Relaxed structures from a DFT study of Mo(CH2CHCH2)(CO)2 adsorbed on Mo(321)

They can include metastable forms and reference structures, such as a clean host or a free molecule. Learned potentials proposed many of the starting structures, and made any amorphous part.

A slab (C5H5Mo67O2), relaxed in rev-vdW-DF2 with the first 30 atoms held:
79
Lattice="9.9571 0 0 -1.9914 11.1768 0 0 0 25" pbc="T T F"
Mo 0 0 6
Mo 7.966 1.863 6
Mo 5.974 3.726 6
Mo 3.983 5.588 6
Mo 1.991 7.451 6
Mo 0 9.314 6
Mo 2.987 0.532 6.841
Mo 0.996 2.395 6.841
Mo 8.961 4.258 6.841
Mo 6.97 6.121 6.841
Mo 4.978 7.983 6.841
Mo 2.987 9.846 6.841
Mo 5.974 1.065 7.683
Mo 3.983 2.927 7.683
Mo 1.991 4.79 7.683
Mo 0 6.653 7.683
Mo 7.966 8.516 7.683
Mo 5.974 10.379 7.683
Mo 8.961 1.597 8.525
Mo 6.97 3.46 8.525
Mo 4.978 5.322 8.525
Mo 2.987 7.185 8.525
Mo 0.996 9.048 8.525
Mo -0.996 10.911 8.525
Mo 3.983 0.266 9.366
Mo 1.991 2.129 9.366
Mo 0 3.992 9.366
Mo 7.966 5.854 9.366
Mo 5.974 7.717 9.366
Mo 3.983 9.58 9.366
Mo 6.975 0.81 10.218
Mo 4.995 2.659 10.234
Mo 3.008 4.525 10.235
Mo 1.025 6.376 10.214
Mo -0.992 8.234 10.175
Mo 6.974 10.109 10.202
Mo 0.017 10.633 11.015
Mo 0.031 1.325 11.062
Mo 8.006 3.185 11.068
Mo 6.011 5.024 11.085
Mo 4.029 6.903 11.094
Mo 2.032 8.784 11.082
Mo 3.014 1.831 11.921
Mo 1.052 3.718 11.916
Mo -0.965 5.551 11.895
Mo 6.981 7.431 11.892
Mo 5.036 9.326 11.882
Mo 3.038 11.172 11.912
Mo 0.003 7.927 12.637
Mo 8.018 0.563 12.742
Mo 7.979 9.833 12.676
Mo 5.963 2.362 12.818
Mo 4.006 4.222 12.807
Mo 2.042 6.128 12.861
Mo 0.952 1.166 13.475
Mo 8.921 2.96 13.522
Mo 6.982 4.77 13.491
Mo 5.05 6.693 13.506
Mo 0.793 10.362 13.544
Mo 3.055 8.532 13.562
Mo 3.893 1.54 14.33
Mo 2.019 3.406 14.29
Mo 0.049 5.273 14.278
Mo 8.096 7.201 14.306
Mo 5.99 9.161 14.25
Mo 4 10.829 14.274
C -0.764 9.161 14.538
Mo 0.928 8.088 15.175
O 7.965 9.167 15.227
C 2.164 9.799 15.166
O 2.519 10.975 15.783
C -0.5 6.504 16.266
H -0.381 5.383 16.372
H 8.367 6.746 16.446
C 0.413 7.207 17.164
H -0.622 9.118 17.276
C 0.325 8.589 17.392
H 1.265 6.638 17.553
H 1.079 9.071 18.015

A slab (C5H5Mo67O2), relaxed in rev-vdW-DF2 with the first 30 atoms held:
79
Lattice="9.9571 0 0 -1.9914 11.1768 0 0 0 25" pbc="T T F"
Mo 0 0 6
Mo 7.966 1.863 6
Mo 5.974 3.726 6
Mo 3.983 5.588 6
Mo 1.991 7.451 6
Mo 0 9.314 6
Mo 2.987 0.532 6.841
Mo 0.996 2.395 6.841
Mo 8.961 4.258 6.841
Mo 6.97 6.121 6.841
Mo 4.978 7.983 6.841
Mo 2.987 9.846 6.841
Mo 5.974 1.065 7.683
Mo 3.983 2.927 7.683
Mo 1.991 4.79 7.683
Mo 0 6.653 7.683
Mo 7.966 8.516 7.683
Mo 5.974 10.379 7.683
Mo 8.961 1.597 8.525
Mo 6.97 3.46 8.525
Mo 4.978 5.322 8.525
Mo 2.987 7.185 8.525
Mo 0.996 9.048 8.525
Mo -0.996 10.911 8.525
Mo 3.983 0.266 9.366
Mo 1.991 2.129 9.366
Mo 0 3.992 9.366
Mo 7.966 5.854 9.366
Mo 5.974 7.717 9.366
Mo 3.983 9.58 9.366
Mo 6.974 0.794 10.166
Mo 4.985 2.668 10.212
Mo 2.997 4.534 10.223
Mo 1.014 6.379 10.239
Mo -0.977 8.243 10.227
Mo 6.997 10.099 10.209
Mo 7.993 3.178 11.037
Mo 0.035 1.333 11.074
Mo 6.006 5.061 11.072
Mo 4.015 6.895 11.066
Mo 2.022 8.742 11.081
Mo 0.046 10.625 11.087
Mo 4.981 9.28 11.847
Mo 3.045 1.872 11.885
Mo 1.052 3.713 11.922
Mo -0.958 5.562 11.92
Mo 6.995 7.46 11.93
Mo 3.004 11.169 11.885
Mo 7.969 0.471 12.652
Mo 5.998 2.41 12.685
Mo 4.032 4.285 12.764
Mo 1.998 6.082 12.826
Mo 0.01 7.935 12.808
Mo 8.018 9.842 12.79
Mo 6.948 4.906 13.479
Mo 3.003 8.535 13.476
Mo 1.057 10.404 13.496
Mo 1.057 1.046 13.552
Mo 8.789 2.916 13.57
Mo 4.99 6.703 13.563
Mo 4.024 10.918 14.239
Mo 4.008 1.691 14.264
Mo 1.983 3.343 14.289
Mo -0.076 5.244 14.322
Mo 8.011 7.134 14.304
Mo 6.007 9.089 14.365
C 7.224 1.65 14.521
Mo 8.888 0.465 15.084
C 0.184 2.163 15.231
O 6.033 1.614 15.279
O 0.448 3.374 15.79
H 5.394 6.52 16.013
C 5.432 7.627 16.018
C 6.777 8.202 16.146
H 7.643 7.517 16.406
C 6.903 9.655 16.454
H 4.617 8.059 16.61
H 7.955 9.94 16.639
H 6.239 10.008 17.264

A slab (C5H5Mo67O2), relaxed in rev-vdW-DF2 with the first 30 atoms held:
79
Lattice="9.9571 0 0 -1.9914 11.1768 0 0 0 25" pbc="T T F"
Mo 0 0 6
Mo 7.966 1.863 6
Mo 5.974 3.726 6
Mo 3.983 5.588 6
Mo 1.991 7.451 6
Mo 0 9.314 6
Mo 2.987 0.532 6.841
Mo 0.996 2.395 6.841
Mo 8.961 4.258 6.841
Mo 6.97 6.121 6.841
Mo 4.978 7.983 6.841
Mo 2.987 9.846 6.841
Mo 5.974 1.065 7.683
Mo 3.983 2.927 7.683
Mo 1.991 4.79 7.683
Mo 0 6.653 7.683
Mo 7.966 8.516 7.683
Mo 5.974 10.379 7.683
Mo 8.961 1.597 8.525
Mo 6.97 3.46 8.525
Mo 4.978 5.322 8.525
Mo 2.987 7.185 8.525
Mo 0.996 9.048 8.525
Mo -0.996 10.911 8.525
Mo 3.983 0.266 9.366
Mo 1.991 2.129 9.366
Mo 0 3.992 9.366
Mo 7.966 5.854 9.366
Mo 5.974 7.717 9.366
Mo 3.983 9.58 9.366
Mo 6.977 0.796 10.211
Mo 4.987 2.665 10.219
Mo 3.006 4.523 10.22
Mo 1.017 6.384 10.229
Mo -0.968 8.234 10.213
Mo 6.977 10.103 10.186
Mo 0.023 1.31 11.033
Mo 8.006 3.179 11.067
Mo 6.015 5.036 11.066
Mo 4.022 6.886 11.081
Mo 2.04 8.765 11.079
Mo 0.033 10.645 11.075
Mo 5.022 0.026 11.902
Mo 3.027 1.852 11.894
Mo 1.023 3.688 11.925
Mo -0.947 5.575 11.918
Mo 6.992 7.41 11.892
Mo 4.981 9.3 11.891
Mo 7.946 9.794 12.625
Mo 7.997 0.533 12.707
Mo 6.019 2.428 12.761
Mo 3.995 4.206 12.789
Mo 2.017 6.115 12.781
Mo 0.036 7.976 12.851
Mo 8.94 3.014 13.484
Mo 6.932 4.81 13.517
Mo 4.989 6.63 13.488
Mo 3.046 8.549 13.498
Mo 1.051 10.348 13.499
Mo 0.887 1.034 13.663
Mo 1.933 3.505 14.244
Mo 3.971 11.027 14.237
Mo -0.015 5.308 14.283
Mo 8.021 7.121 14.297
Mo 6.081 9.054 14.284
Mo 3.912 1.52 14.361
C 7.244 10.995 14.542
Mo -1.056 9.876 15.172
O 5.994 11.021 15.193
C 2.254 0.305 15.304
O 2.985 1.02 16.139
C 7.375 8.344 16.242
H 7.723 7.261 16.369
H 6.258 8.347 16.375
H 0.065 8.453 17.085
C 8.012 9.268 17.174
C -0.557 9.32 17.346
H 7.375 10.028 17.636
H -0.109 10.058 18.01

A slab (C5H5Mo67O2), relaxed in rev-vdW-DF2 with the first 30 atoms held:
79
Lattice="9.9571 0 0 -1.9914 11.1768 0 0 0 25" pbc="T T F"
Mo 0 0 6
Mo 7.966 1.863 6
Mo 5.974 3.726 6
Mo 3.983 5.588 6
Mo 1.991 7.451 6
Mo 0 9.314 6
Mo 2.987 0.532 6.841
Mo 0.996 2.395 6.841
Mo 8.961 4.258 6.841
Mo 6.97 6.121 6.841
Mo 4.978 7.983 6.841
Mo 2.987 9.846 6.841
Mo 5.974 1.065 7.683
Mo 3.983 2.927 7.683
Mo 1.991 4.79 7.683
Mo 0 6.653 7.683
Mo 7.966 8.516 7.683
Mo 5.974 10.379 7.683
Mo 8.961 1.597 8.525
Mo 6.97 3.46 8.525
Mo 4.978 5.322 8.525
Mo 2.987 7.185 8.525
Mo 0.996 9.048 8.525
Mo -0.996 10.911 8.525
Mo 3.983 0.266 9.366
Mo 1.991 2.129 9.366
Mo 0 3.992 9.366
Mo 7.966 5.854 9.366
Mo 5.974 7.717 9.366
Mo 3.983 9.58 9.366
Mo 6.985 0.812 10.217
Mo 4.997 2.656 10.233
Mo 3.005 4.528 10.222
Mo 1.019 6.384 10.219
Mo -0.989 8.249 10.179
Mo 6.973 10.118 10.217
Mo 0.021 10.634 11.018
Mo 0.044 1.322 11.062
Mo 8.012 3.174 11.077
Mo 6.015 5.025 11.07
Mo 4.028 6.901 11.08
Mo 2.039 8.766 11.063
Mo 3 1.863 11.909
Mo 1.037 3.731 11.933
Mo -0.991 5.575 11.865
Mo 6.982 7.455 11.883
Mo 5.019 9.335 11.855
Mo 3.031 11.157 11.914
Mo -0.014 7.98 12.693
Mo 7.976 9.854 12.719
Mo 7.994 0.53 12.775
Mo 5.976 2.339 12.807
Mo 4.013 4.212 12.791
Mo 2.032 6.118 12.809
Mo 0.934 10.402 13.444
Mo 1 1.112 13.467
Mo 8.941 2.916 13.488
Mo 6.963 4.813 13.479
Mo 5.05 6.695 13.481
Mo 3.061 8.514 13.546
Mo -0.087 5.307 14.209
Mo 3.901 1.58 14.326
Mo 8.054 7.252 14.336
Mo 6.032 9.073 14.299
Mo 3.963 10.794 14.31
Mo 2.153 3.494 14.37
Mo 0.898 7.88 15.139
C 2.021 9.692 15.176
C 1.599 6 15.37
O 2.414 10.87 15.767
O 2.142 4.958 15.903
C 7.473 8.67 16.071
H 7.667 9.76 16.081
C -1.238 7.913 16.452
H 6.636 8.408 16.748
H 8.508 6.893 16.82
C -0.057 8.523 17.032
H -0.081 9.604 17.2
H 0.439 7.967 17.837

A slab (C5H5Mo67O2), relaxed in rev-vdW-DF2 with the first 30 atoms held:
79
Lattice="9.9571 0 0 -1.9914 11.1768 0 0 0 25" pbc="T T F"
Mo 0 0 6
Mo 7.966 1.863 6
Mo 5.974 3.726 6
Mo 3.983 5.588 6
Mo 1.991 7.451 6
Mo 0 9.314 6
Mo 2.987 0.532 6.841
Mo 0.996 2.395 6.841
Mo 8.961 4.258 6.841
Mo 6.97 6.121 6.841
Mo 4.978 7.983 6.841
Mo 2.987 9.846 6.841
Mo 5.974 1.065 7.683
Mo 3.983 2.927 7.683
Mo 1.991 4.79 7.683
Mo 0 6.653 7.683
Mo 7.966 8.516 7.683
Mo 5.974 10.379 7.683
Mo 8.961 1.597 8.525
Mo 6.97 3.46 8.525
Mo 4.978 5.322 8.525
Mo 2.987 7.185 8.525
Mo 0.996 9.048 8.525
Mo -0.996 10.911 8.525
Mo 3.983 0.266 9.366
Mo 1.991 2.129 9.366
Mo 0 3.992 9.366
Mo 7.966 5.854 9.366
Mo 5.974 7.717 9.366
Mo 3.983 9.58 9.366
Mo 6.977 0.808 10.219
Mo 4.997 2.653 10.233
Mo 3.007 4.522 10.231
Mo 1.023 6.373 10.209
Mo -0.991 8.24 10.175
Mo 6.976 10.11 10.213
Mo 0.016 10.632 11.022
Mo 0.03 1.329 11.069
Mo 8.002 3.183 11.068
Mo 6.011 5.02 11.079
Mo 4.027 6.901 11.09
Mo 2.031 8.785 11.079
Mo 3.013 1.835 11.922
Mo 1.037 3.727 11.931
Mo -0.966 5.542 11.87
Mo 6.991 7.423 11.899
Mo 5.038 9.321 11.881
Mo 3.034 11.171 11.915
Mo 0.008 7.922 12.631
Mo 8.016 0.563 12.746
Mo 7.982 9.862 12.693
Mo 5.968 2.365 12.825
Mo 4.008 4.219 12.797
Mo 2.031 6.124 12.818
Mo 0.954 1.164 13.48
Mo 8.928 2.983 13.521
Mo 6.987 4.765 13.497
Mo 5.035 6.683 13.501
Mo 0.811 10.372 13.535
Mo 3.056 8.529 13.559
Mo 8.071 7.169 14.239
Mo 5.983 9.149 14.238
Mo 3.893 1.535 14.336
Mo 2.029 3.4 14.264
Mo 3.993 10.821 14.278
Mo 0.039 5.378 14.364
C -0.711 9.071 14.52
Mo 0.979 8.015 15.166
O 7.988 9.113 15.172
C 2.17 9.759 15.197
O 2.51 10.939 15.8
C 0.855 6.081 16.549
H 1.661 5.34 16.632
H -0.155 5.634 16.712
C 1.115 7.299 17.291
H -0.879 8.173 17.251
C 0.193 8.353 17.355
H 2.127 7.447 17.68
H 0.475 9.278 17.859

A slab (C5H5Mo67O2), relaxed in rev-vdW-DF2 with the first 30 atoms held:
79
Lattice="9.9571 0 0 -1.9914 11.1768 0 0 0 25" pbc="T T F"
Mo 0 0 6
Mo 7.966 1.863 6
Mo 5.974 3.726 6
Mo 3.983 5.588 6
Mo 1.991 7.451 6
Mo 0 9.314 6
Mo 2.987 0.532 6.841
Mo 0.996 2.395 6.841
Mo 8.961 4.258 6.841
Mo 6.97 6.121 6.841
Mo 4.978 7.983 6.841
Mo 2.987 9.846 6.841
Mo 5.974 1.065 7.683
Mo 3.983 2.927 7.683
Mo 1.991 4.79 7.683
Mo 0 6.653 7.683
Mo 7.966 8.516 7.683
Mo 5.974 10.379 7.683
Mo 8.961 1.597 8.525
Mo 6.97 3.46 8.525
Mo 4.978 5.322 8.525
Mo 2.987 7.185 8.525
Mo 0.996 9.048 8.525
Mo -0.996 10.911 8.525
Mo 3.983 0.266 9.366
Mo 1.991 2.129 9.366
Mo 0 3.992 9.366
Mo 7.966 5.854 9.366
Mo 5.974 7.717 9.366
Mo 3.983 9.58 9.366
Mo 6.99 0.792 10.238
Mo 5.01 2.646 10.21
Mo 2.994 4.514 10.182
Mo 0.994 6.383 10.209
Mo -0.99 8.261 10.219
Mo 6.99 10.107 10.234
Mo 3.998 6.916 11.001
Mo 0.034 1.293 11.081
Mo 8.011 3.18 11.094
Mo 6.007 5.063 11.081
Mo 2.028 8.783 11.063
Mo 0.041 10.636 11.07
Mo 3.003 1.823 11.854
Mo 1.004 3.7 11.902
Mo -0.946 5.597 11.886
Mo 7.025 7.449 11.92
Mo 5.011 9.272 11.937
Mo 3.032 11.174 11.93
Mo 3.958 4.197 12.623
Mo 1.997 6.134 12.67
Mo 0.056 8.018 12.746
Mo 7.98 0.484 12.811
Mo 5.996 2.397 12.829
Mo 7.957 9.812 12.826
Mo 1.041 1.06 13.492
Mo 9.016 2.955 13.496
Mo 2.95 8.626 13.489
Mo 0.985 10.416 13.505
Mo 7.003 4.805 13.571
Mo 4.75 6.638 13.554
Mo 2.078 3.461 14.234
Mo 0.031 5.417 14.257
Mo 8.029 7.097 14.279
Mo 4.01 10.886 14.33
Mo 4.114 1.654 14.373
Mo 5.925 8.968 14.353
C 3.261 5.359 14.531
Mo 4.981 4.276 15.142
C 6.125 6.15 15.146
O 2.052 5.333 15.262
O 6.57 7.274 15.799
C 5.335 0.975 16.179
H 6.45 0.97 16.242
C 4.803 2.328 16.569
H 4.914 0.175 16.81
H 6.739 3.257 17.036
C 5.656 3.426 17.013
H 3.83 2.278 17.074
H 5.29 4.035 17.849
